Relaxed structures: P63/mmc Mg(0001) on R-3m CdCl2(0001)

13 cells of Mg(0001) on 9 of CdCl2(0001), with [52-70] along [1-210]; the film is strained by +1.7% and +1.7% in the plane and −0.7% along its normal. The learned potential PET-MAD placed the film on the substrate, for up to three pairs of terminations. DFT then relaxed up to 6 Å on each side of the interface, with the rest of the substrate held and the rest of the film rigid, and the same atoms of each slab alone.

The interface (Cd36Cl72Mg65), relaxed in r2SCAN+rVV10:
173
Lattice="11.5204 0 0 -5.7602 9.977 0 0 0 48" pbc="T T F"
Cl 1.917 1.107 6.951
Cl 5.757 1.107 6.951
Cl 9.598 1.107 6.951
Cl -0.003 4.432 6.951
Cl 3.837 4.432 6.951
Cl 7.677 4.432 6.951
Cl -1.923 7.758 6.951
Cl 1.917 7.758 6.951
Cl 5.757 7.758 6.951
Cd 3.838 -0.001 8.395
Cd 7.678 -0.001 8.395
Cd 11.518 -0.001 8.395
Cd 1.918 3.325 8.395
Cd 5.758 3.325 8.395
Cd 9.598 3.325 8.395
Cd -0.002 6.651 8.395
Cd 3.838 6.651 8.395
Cd 7.678 6.651 8.395
Cl -0.002 2.217 9.83
Cl 3.838 2.217 9.83
Cl 7.678 2.217 9.83
Cl -1.923 5.542 9.83
Cl 1.918 5.542 9.83
Cl 5.758 5.542 9.83
Cl -3.843 8.868 9.83
Cl -0.002 8.868 9.83
Cl 3.838 8.868 9.83
Cl 0 0 12.792
Cl 3.84 0 12.792
Cl 7.68 0 12.792
Cl -1.92 3.326 12.792
Cl 1.92 3.326 12.792
Cl 5.76 3.326 12.792
Cl -3.84 6.651 12.792
Cl 0 6.651 12.792
Cl 3.84 6.651 12.792
Cd 0 2.217 14.232
Cd 3.84 2.217 14.232
Cd 7.68 2.217 14.232
Cd -1.92 5.543 14.232
Cd 1.92 5.543 14.232
Cd 5.76 5.543 14.232
Cd -3.84 8.868 14.232
Cd 0 8.868 14.232
Cd 3.84 8.868 14.232
Cl 1.92 1.109 15.671
Cl 5.76 1.109 15.671
Cl 9.6 1.109 15.671
Cl 0 4.434 15.671
Cl 3.84 4.434 15.671
Cl 7.68 4.434 15.671
Cl -1.92 7.76 15.671
Cl 1.92 7.76 15.671
Cl 5.76 7.76 15.671
Cl 0 2.217 18.584
Cl 3.84 2.217 18.584
Cl 7.68 2.217 18.584
Cl -1.92 5.543 18.584
Cl 1.92 5.543 18.584
Cl 5.76 5.543 18.584
Cl -3.84 8.868 18.584
Cl 0 8.868 18.584
Cl 3.84 8.868 18.584
Cd 1.92 1.109 20.024
Cd 5.76 1.109 20.024
Cd 9.6 1.109 20.024
Cd 0 4.434 20.024
Cd 3.84 4.434 20.024
Cd 7.68 4.434 20.024
Cd -1.92 7.76 20.024
Cd 1.92 7.76 20.024
Cd 5.76 7.76 20.024
Cl 0 0 21.463
Cl 3.84 0 21.463
Cl 7.68 0 21.463
Cl -1.92 3.326 21.463
Cl 1.92 3.326 21.463
Cl 5.76 3.326 21.463
Cl -3.84 6.651 21.463
Cl 0 6.651 21.463
Cl 3.84 6.651 21.463
Cl 1.917 1.11 24.347
Cl 5.757 1.113 24.344
Cl 9.6 1.107 24.344
Cl 0 4.436 24.346
Cl 3.841 4.437 24.346
Cl 7.684 4.438 24.344
Cl -1.919 7.765 24.347
Cl 1.919 7.762 24.346
Cl 5.763 7.76 24.347
Cd 3.839 0.005 25.768
Cd 7.68 0.003 25.763
Cd 11.519 -0.001 25.768
Cd -1.919 3.327 25.763
Cd 1.918 3.327 25.767
Cd 5.762 3.328 25.764
Cd -3.836 6.654 25.768
Cd 0.001 6.656 25.769
Cd 3.843 6.651 25.768
Cl -0.004 2.214 27.214
Cl 3.834 2.221 27.214
Cl 7.682 2.219 27.209
Cl -1.914 5.549 27.215
Cl 1.922 5.544 27.211
Cl 5.769 5.542 27.215
Cl -3.839 8.87 27.223
Cl 0 8.877 27.215
Cl 3.843 8.863 27.214
Mg -3.837 8.874 30.718
Mg 8.126 0.434 30.79
Mg -0.294 1.202 30.763
Mg 2.814 1.969 30.759
Mg 5.914 2.734 30.793
Mg 9.011 3.5 30.793
Mg 0.595 4.269 30.782
Mg 3.698 5.038 30.782
Mg 6.796 5.802 30.763
Mg -1.621 6.568 30.756
Mg 1.48 7.34 30.778
Mg 4.579 8.11 30.755
Mg -0.732 9.641 30.762
Mg 1.482 0.679 33.358
Mg 4.58 1.45 33.368
Mg 7.684 2.217 33.377
Mg -0.732 2.981 33.371
Mg 2.368 3.75 33.368
Mg 5.471 4.523 33.371
Mg -2.949 5.288 33.368
Mg 0.148 6.054 33.367
Mg 3.252 6.823 33.367
Mg 6.356 7.592 33.357
Mg -2.069 8.357 33.357
Mg 1.032 9.124 33.37
Mg 4.14 9.89 33.367
Mg 8.124 0.427 35.943
Mg -0.295 1.194 35.943
Mg 2.807 1.962 35.943
Mg 5.908 2.73 35.943
Mg 9.01 3.497 35.943
Mg 0.591 4.264 35.943
Mg 3.693 5.032 35.943
Mg 6.795 5.799 35.943
Mg -1.624 6.567 35.943
Mg 1.478 7.334 35.943
Mg 4.579 8.102 35.943
Mg -3.84 8.869 35.943
Mg -0.738 9.637 35.943
Mg 1.483 0.681 38.538
Mg 4.584 1.449 38.538
Mg 7.686 2.216 38.538
Mg -0.733 2.984 38.538
Mg 2.369 3.751 38.538
Mg 5.471 4.518 38.538
Mg -2.948 5.286 38.538
Mg 0.153 6.053 38.538
Mg 3.255 6.821 38.538
Mg 6.357 7.588 38.538
Mg -2.062 8.356 38.538
Mg 1.04 9.123 38.538
Mg 4.141 9.891 38.538
Mg 8.126 0.427 41.135
Mg -0.293 1.195 41.135
Mg 2.809 1.962 41.135
Mg 5.91 2.73 41.135
Mg 9.012 3.497 41.135
Mg 0.593 4.265 41.135
Mg 3.695 5.032 41.135
Mg 6.796 5.8 41.135
Mg -1.622 6.567 41.135
Mg 1.479 7.335 41.135
Mg 4.581 8.102 41.135
Mg -3.838 8.87 41.135
Mg -0.736 9.637 41.135

The strained slab of P63/mmc Mg(0001) alone (Mg65), relaxed in r2SCAN+rVV10:
65
Lattice="11.5204 0 0 -5.7602 9.977 0 0 0 24" pbc="T T F"
Mg 8.125 0.428 6.823
Mg -0.293 1.195 6.822
Mg 2.808 1.963 6.822
Mg 5.911 2.731 6.823
Mg 9.012 3.498 6.823
Mg 0.593 4.265 6.822
Mg 3.695 5.034 6.823
Mg 6.797 5.801 6.822
Mg -1.622 6.568 6.823
Mg 1.478 7.336 6.823
Mg 4.581 8.103 6.821
Mg -3.838 8.87 6.823
Mg -0.738 9.638 6.821
Mg 1.483 0.684 9.415
Mg 4.583 1.454 9.416
Mg 7.686 2.221 9.417
Mg -0.733 2.987 9.415
Mg 2.368 3.756 9.415
Mg 5.47 4.524 9.415
Mg -2.949 5.291 9.416
Mg 0.153 6.057 9.416
Mg 3.255 6.827 9.415
Mg 6.357 7.594 9.415
Mg -2.063 8.36 9.415
Mg 1.037 9.128 9.416
Mg 4.141 9.895 9.416
Mg 8.127 0.429 11.987
Mg -0.291 1.196 11.987
Mg 2.81 1.964 11.987
Mg 5.912 2.732 11.987
Mg 9.014 3.499 11.987
Mg 0.595 4.266 11.987
Mg 3.697 5.034 11.987
Mg 6.798 5.801 11.987
Mg -1.621 6.569 11.987
Mg 1.481 7.336 11.987
Mg 4.583 8.104 11.987
Mg -3.836 8.871 11.987
Mg -0.734 9.639 11.987
Mg 1.486 0.683 14.583
Mg 4.588 1.451 14.583
Mg 7.69 2.218 14.583
Mg -0.729 2.986 14.583
Mg 2.373 3.753 14.583
Mg 5.474 4.52 14.583
Mg -2.945 5.288 14.583
Mg 0.157 6.055 14.583
Mg 3.259 6.823 14.583
Mg 6.36 7.59 14.583
Mg -2.058 8.358 14.583
Mg 1.043 9.125 14.583
Mg 4.145 9.893 14.583
Mg 8.129 0.429 17.179
Mg -0.289 1.197 17.179
Mg 2.812 1.964 17.179
Mg 5.914 2.732 17.179
Mg 9.015 3.499 17.179
Mg 0.597 4.267 17.179
Mg 3.698 5.034 17.179
Mg 6.8 5.802 17.179
Mg -1.619 6.569 17.179
Mg 1.483 7.337 17.179
Mg 4.584 8.104 17.179
Mg -3.834 8.872 17.179
Mg -0.733 9.639 17.179
